Relaxed structures from a DFT study of these cases:
- an O vacancy with added Cl near the interface of amorphous HfO2 on amorphous In2O3
- an O vacancy near the interface of amorphous HfO2 on amorphous In2O3

They can include metastable forms and reference structures, such as a clean host or a free molecule. Learned potentials proposed many of the starting structures, and made any amorphous part.

A periodic cell (ClHf40In52O157, charge +1), relaxed in HSE06:
250
Lattice="11 0 0 0 11 0 0 0 26.2338" pbc="T T T"
O 7.742 3.641 0
O 10.825 9.484 0.013
Hf 5.692 5.381 0.34
O 9.507 7.176 0.316
Hf 7.696 8.109 0.262
O 5.735 9.418 0.335
O 10.935 4.487 0.372
O 3.94 6.298 0.449
In 1.793 5.561 0.462
O 0.977 0.834 0.585
In 9.749 0.209 0.678
O 7.655 0.87 0.751
O 2.646 3.598 1.002
O 2.653 9.691 1.107
In 4.062 8.21 1.15
In 5.672 0.296 1.449
In 0.657 2.858 1.451
O 3.73 1.238 1.631
O 6.609 6.988 1.552
O 8.614 9.395 1.68
In 10.788 8.271 1.857
O 9.82 1.913 1.996
O 1.584 7.134 1.957
In 7.871 2.862 2.051
O 5.564 4.579 2.153
In 2.055 0.155 2.467
O 6.063 1.989 2.639
In 4.181 3.062 2.68
O 0.9 4.646 2.856
O 8.175 4.718 3.149
O 0.287 10.032 3.064
O 4.321 7.49 3.2
O 1.225 1.881 3.341
In 6.306 6.141 3.422
In 7.6 9.391 3.441
O 5.673 10.256 3.391
In 10.128 5.349 3.609
In 2.38 6.383 3.668
O 10.085 7.429 3.682
In 10.157 1.477 4.105
O 8.17 2.096 4.102
O 3.408 4.55 4.111
O 7.251 7.69 4.444
O 4.288 2.119 4.634
In 1.543 3.553 4.604
In 4.258 9.041 4.642
O 2.752 10.57 4.564
In 6.331 1.072 4.652
O 10.368 3.463 4.906
In 0.861 9.582 5.025
O 8.028 10.609 5.027
O 2.334 7.966 5.133
In 7.997 3.889 5.214
O 6.194 5.286 5.347
O 1.12 5.571 5.425
In 9.015 7.58 5.589
O 9.158 5.562 5.67
O 10.717 0.397 5.773
In 4.703 3.856 5.796
O 6.595 2.69 6.135
In 3.281 0.968 6.163
O 5.27 0.131 6.363
O 1.831 2.54 6.39
O 10.563 8.796 6.448
O 4.867 8.325 6.471
In 10.693 4.681 6.819
In 2.338 6.642 6.813
In 9.005 10.358 6.848
O 3.999 5.41 7.115
In 5.77 6.596 7.111
O 7.93 8.423 7.21
O 4.228 2.558 7.48
In 0.399 1.503 7.574
O 9.952 2.975 7.725
O 1.999 10.939 7.669
In 6.103 1.7 7.925
In 5.804 9.683 7.851
O 1.405 5.019 8.078
O 7.481 0.042 8.275
O 6.987 5.631 8.434
O 9.668 5.755 8.435
O 1.695 7.678 8.419
In 2.92 3.742 8.554
In 0.6 9.385 8.569
O 10.18 10.975 8.553
In 8.196 7.3 9.006
O 5.944 8 9.009
O 4.844 0.284 9.167
O 7.22 2.868 9.183
O 1.618 2.183 9.371
In 9.148 3.872 9.458
In 0.448 6.31 9.474
O 10.089 8.202 9.539
In 2.788 0.445 9.666
In 6.221 4.487 9.997
In 8.62 0.451 10.055
O 4.205 4.142 10.077
O 1.617 9.912 10.405
O 10.832 4.618 10.573
O 9.697 2.09 10.681
In 5.451 7.868 11.04
In 5.408 0.737 11.224
In 0.61 2.747 11.177
O 7.92 7.626 11.199
O 8.029 4.496 11.281
O 3.515 7.194 11.261
O 0.744 7.022 11.444
O 6.046 9.825 11.365
O 7.287 1.295 11.496
O 3.487 1.151 11.557
O 5.805 5.825 11.551
In 9.966 8.21 11.616
O 9.111 10.184 11.804
In 3.82 5.201 11.925
In 2.119 8.552 11.881
O 2.047 4.119 12.006
In 8.431 2.782 12.434
In 0.291 5.351 12.672
In 7.592 6.077 12.691
O 0.895 1.439 12.879
In 7.402 9.376 12.859
O 10.304 3.626 13.076
In 2.922 2.386 13.213
O 4.614 3.561 13.157
O 9.578 6.808 13.236
O 5.964 7.939 13.244
O 0.288 9.057 13.193
In 10.339 10.907 13.385
O 3.242 9.047 13.558
O 9.21 1.524 14.024
O 7.163 3.279 14.104
O 4.076 5.934 14.214
Cl 6.539 0.242 14.395
O 1.644 3.715 14.499
O 0.882 6.298 14.499
O 6.946 5.778 14.649
O 8.83 9.193 14.635
O 3.473 1.006 14.711
Hf 0.107 2.523 14.689
Hf 4.516 7.947 14.74
Hf 5.454 4.228 14.837
In 2.149 10.345 14.765
Hf 10.518 7.754 14.919
O 0.401 0.41 15.22
Hf 2.453 5.388 15.513
Hf 8 2.301 15.665
O 9.639 3.585 15.716
O 1.111 8.713 15.691
O 6.154 8.295 15.855
O 3.651 3.805 16.019
O 3.747 9.722 16.146
O 9.328 6.499 16.226
Hf 4.699 0.589 16.282
O 5.94 2.519 16.285
O 3.29 7.137 16.294
Hf 7.191 6.753 16.445
O 8.979 0.786 16.549
Hf 8.167 9.943 16.488
O 0.799 2.34 16.71
O 5.706 5.337 16.732
O 10.089 9.604 17.115
Hf 9.398 4.729 17.334
O 1.677 5.012 17.345
O 6.285 10.67 17.266
Hf 2.25 8.505 17.363
Hf 10.987 0.62 17.459
O 8.021 3.252 17.538
O 3.543 1.158 17.7
Hf 2.486 3.079 17.676
O 7.934 8.319 17.712
O 1.51 10.363 17.916
Hf 6.197 3.962 18.033
O 0.639 7.449 18.133
O 7.661 5.615 18.25
O 4.365 3.372 18.584
O 10.585 4.423 18.824
Hf 9.959 8.57 18.884
O 8.36 10.367 18.876
O 1.423 1.601 19.043
O 9.994 1.514 19.061
Hf 6.485 9.712 19.063
O 3.18 9.012 19.186
Hf 2.835 0.109 19.433
Hf 1.179 5.791 19.369
O 5.839 7.86 19.366
O 2.083 3.852 19.631
O 3.111 6.238 19.56
O 4.94 10.803 19.823
O 9.004 7.18 19.949
O 6.1 4.451 20.084
Hf 0.178 2.875 20.152
Hf 7.116 6.393 20.227
O 10.463 9.889 20.282
Hf 8.864 0.566 20.46
Hf 4.052 3.623 20.538
Hf 3.987 7.639 20.498
O 7.156 1.781 20.64
O 0.43 7.408 20.61
O 3.603 1.663 20.846
O 7.075 10.208 21.08
O 0.251 4.875 21.186
O 8.386 5.104 21.307
O 1.888 10.691 21.255
O 9.538 2.435 21.379
Hf 5.572 0.75 21.538
O 5.442 6.636 21.469
Hf 0.802 9.044 21.757
Hf 7.397 3.474 21.869
Hf 9.864 6.49 21.856
O 1.044 2.421 22.005
O 3.15 4.674 21.98
O 7.753 7.546 22.044
O 2.739 8.045 22.023
O 5.33 2.828 22.156
O 9.255 0.078 22.407
O 9.971 8.476 22.654
O 4.225 10.883 22.742
Hf 2.441 1.04 22.828
Hf 7.985 9.515 22.903
Hf 1.282 4.4 22.997
O 0.676 6.447 23.138
O 6.391 4.777 23.2
Hf 10.182 1.734 23.314
Hf 6.369 6.806 23.373
O 6.738 0.304 23.574
O 8.163 2.778 23.565
Hf 4.383 4.367 23.633
O 6.089 8.83 23.642
O 2.953 2.788 23.824
O 1.115 9.005 23.84
O 0.778 0.562 23.852
O 9.278 6.213 23.934
O 4.455 6.421 23.886
O 10.724 3.605 23.983
Hf 2.549 7.278 23.993
O 2.447 5.179 24.507
Hf 4.974 10.282 24.563
Hf 10.422 7.837 24.705
O 8.53 8.961 24.801
O 3.105 0.415 24.863
O 3.457 8.869 24.991
O 9.309 1.121 25.068
Hf 7.363 1.727 25.122
In 9.367 4.641 25.291
O 6.856 6.569 25.358
O 4.965 3.813 25.499
Hf 1.683 10.139 25.539
O 5.428 1.069 25.633
O 1.206 7.271 25.591
In 3.515 2.208 25.895

A periodic cell (Hf40In52O158), relaxed in r2SCAN:
250
Lattice="11 0 0 0 11 0 0 0 26.2338" pbc="T T T"
O 9.512 7.101 0.218
Hf 7.694 8.119 0.199
O 5.875 9.436 0.163
Hf 5.565 5.455 0.308
O 0.001 4.553 0.399
In 1.823 5.676 0.543
O 3.903 6.451 0.534
O 1.034 0.813 0.583
In 9.827 0.222 0.671
O 7.721 0.839 0.752
O 2.708 3.659 0.991
O 2.8 9.641 1.102
In 5.719 0.291 1.384
In 0.744 2.897 1.428
In 4.377 8.291 1.49
O 3.779 1.257 1.612
O 6.467 7.144 1.604
O 8.63 9.275 1.667
O 9.853 1.994 1.946
In 10.714 8.287 1.88
O 5.637 4.483 2.049
O 1.494 7.194 2.043
In 7.874 2.891 2.069
In 2.1 0.122 2.446
O 6.137 1.875 2.717
In 4.234 3.008 2.734
O 8.267 4.816 2.834
O 0.99 4.704 2.921
O 5.435 9.848 2.969
O 0.195 10.129 3.021
O 1.319 1.922 3.299
In 7.397 9.165 3.316
In 6.467 5.896 3.398
O 4.277 7.328 3.42
In 10.111 5.289 3.59
In 2.356 6.394 3.745
O 10.05 7.413 3.719
In 10.236 1.515 3.98
O 8.23 2.188 4.222
O 3.548 4.454 4.172
O 7.107 7.535 4.5
O 2.654 10.583 4.496
In 1.642 3.556 4.64
In 6.399 1.034 4.73
O 4.405 1.982 4.718
In 4.185 9.008 4.759
O 7.895 10.483 4.849
O 10.488 3.479 4.928
In 0.773 9.596 5.006
O 2.227 8.049 5.213
O 6.432 4.916 5.345
O 1.408 5.574 5.561
In 8.961 7.577 5.556
O 10.669 0.483 5.706
O 9.203 5.542 5.685
In 8.284 3.605 5.773
In 4.806 3.671 5.908
O 5.115 10.589 6.003
In 3.266 0.817 6.18
O 6.722 2.349 6.475
O 1.91 2.562 6.454
O 10.351 8.903 6.478
O 4.605 7.879 6.6
In 8.942 10.548 6.674
In 10.856 4.944 6.848
In 6.098 6.399 6.871
In 2.702 6.738 6.93
O 7.572 8.03 7.108
O 4.257 5.195 7.306
In 0.357 1.628 7.512
O 4.24 2.282 7.565
O 9.737 3.23 7.584
O 1.888 10.915 7.622
In 5.671 9.402 7.764
O 1.57 5.027 8.153
O 7.423 10.779 8.165
In 6.038 1.413 8.253
O 10.131 0.179 8.393
O 7.29 5.376 8.427
O 1.618 7.738 8.406
In 2.97 3.604 8.541
O 9.869 6.097 8.487
In 0.458 9.441 8.514
In 8.201 7.395 9.03
O 4.684 10.869 8.952
O 6.002 7.902 9.194
O 1.534 2.149 9.362
In 9.06 4.102 9.406
In 2.783 0.35 9.645
In 0.683 6.246 9.559
O 9.643 8.902 9.65
O 6.54 2.674 9.817
In 6.082 4.765 9.94
In 8.713 0.021 10.001
O 4.154 4.042 10.236
O 1.418 9.982 10.421
O 10.768 4.572 10.53
O 9.437 1.98 10.623
O 6.699 0.166 10.955
In 0.463 2.682 11.129
O 7.936 4.444 11.235
O 3.485 7.305 11.222
O 7.861 7.489 11.185
In 5.519 7.968 11.166
In 5.181 2.159 11.323
O 0.577 7.09 11.425
O 3.4 1.243 11.503
O 5.731 5.892 11.69
In 9.765 8.273 11.703
In 2.008 8.614 11.855
O 1.949 4.197 11.997
In 3.696 5.327 11.975
O 8.945 10.232 12.063
O 6.821 1.008 12.218
In 8.401 2.699 12.366
In 0.225 5.37 12.714
In 7.678 5.981 12.676
O 0.812 1.454 12.868
O 4.61 3.469 13.028
O 10.229 3.611 13.021
O 5.791 8.706 13.094
In 2.771 2.407 13.249
O 0.212 9.01 13.222
O 9.557 6.788 13.301
In 7.24 10.144 13.367
In 10.371 10.891 13.451
O 3.104 9.036 13.558
O 9.141 1.495 14.005
O 7.121 3.305 14.034
O 4.043 5.96 14.136
O 1.541 3.747 14.491
O 0.855 6.334 14.527
O 3.558 1.018 14.646
O 6.843 5.897 14.554
Hf 10.999 2.552 14.719
Hf 4.468 8.063 14.736
Hf 5.431 4.28 14.785
O 8.837 9.272 14.756
In 2.184 10.405 14.822
Hf 10.492 7.824 14.975
O 6.848 0.311 15.109
O 0.425 0.462 15.235
Hf 2.425 5.422 15.504
Hf 7.88 2.193 15.612
O 9.544 3.607 15.661
O 6.175 8.358 15.73
O 1.123 8.746 15.694
O 3.635 3.822 15.888
O 3.845 9.71 16.046
Hf 4.875 0.602 16.184
O 5.878 2.59 16.23
O 9.289 6.495 16.219
O 3.311 7.159 16.261
Hf 7.195 6.822 16.408
O 9.082 0.885 16.599
Hf 8.128 10.093 16.558
O 0.771 2.396 16.706
O 5.715 5.366 16.651
O 10.12 9.634 17.122
Hf 9.347 4.697 17.316
O 1.729 5.021 17.337
Hf 2.245 8.49 17.37
O 6.221 10.662 17.441
Hf 0.028 0.634 17.473
O 7.971 3.209 17.517
O 3.656 1.165 17.63
Hf 2.509 3.05 17.645
O 7.898 8.351 17.687
O 1.619 10.393 17.811
Hf 6.192 4.002 17.993
O 0.647 7.449 18.104
O 7.638 5.625 18.213
O 4.35 3.454 18.525
O 10.583 4.428 18.786
Hf 9.963 8.589 18.864
O 8.391 10.378 18.86
O 1.473 1.595 18.993
O 10.038 1.526 19.067
Hf 6.52 9.655 19.129
O 3.17 8.988 19.174
O 5.83 7.798 19.325
Hf 2.913 0.108 19.385
Hf 1.183 5.787 19.36
O 3.125 6.22 19.549
O 2.088 3.845 19.603
O 9.01 7.179 19.902
O 4.942 10.697 19.906
Hf 0.21 2.885 20.14
O 6.106 4.451 20.056
Hf 7.124 6.376 20.218
O 10.512 9.906 20.239
Hf 8.885 0.59 20.451
Hf 4.066 3.637 20.508
Hf 4.008 7.621 20.491
O 7.169 1.777 20.598
O 0.459 7.411 20.593
O 3.658 1.677 20.764
O 7.134 10.208 21.073
O 0.277 4.888 21.167
O 1.932 10.706 21.21
O 8.418 5.095 21.265
O 9.551 2.471 21.354
O 5.463 6.632 21.489
Hf 5.598 0.75 21.556
Hf 0.844 9.063 21.732
Hf 7.435 3.459 21.839
Hf 9.874 6.5 21.833
O 1.07 2.44 21.986
O 3.17 4.687 21.956
O 7.781 7.551 21.989
O 2.759 8.02 22.009
O 5.347 2.832 22.14
O 9.295 0.095 22.379
O 9.995 8.498 22.613
O 4.226 10.906 22.73
Hf 2.445 1.035 22.836
Hf 8.017 9.528 22.88
Hf 1.294 4.416 23.017
O 6.444 4.761 23.171
O 0.645 6.444 23.173
Hf 10.203 1.762 23.306
Hf 6.468 6.779 23.38
O 6.755 0.291 23.515
O 8.175 2.72 23.508
Hf 4.422 4.365 23.597
O 6.129 8.803 23.597
O 0.787 0.573 23.819
O 2.972 2.794 23.807
O 1.147 9.018 23.8
O 9.21 6.248 23.87
O 4.544 6.405 23.947
O 10.721 3.644 23.994
Hf 2.613 7.285 23.989
O 2.483 5.203 24.492
Hf 5.021 10.271 24.542
Hf 10.459 7.852 24.666
O 8.564 8.973 24.777
O 3.118 0.405 24.879
O 3.511 8.889 24.873
O 9.356 1.098 25.042
Hf 7.425 1.746 25.128
In 9.386 4.771 25.372
O 6.894 6.508 25.396
O 4.965 3.858 25.479
O 5.471 1.107 25.596
O 1.274 7.356 25.581
Hf 1.782 10.039 25.574
In 3.531 2.22 25.888
O 7.827 3.565 26.171
O 10.855 9.469 26.227
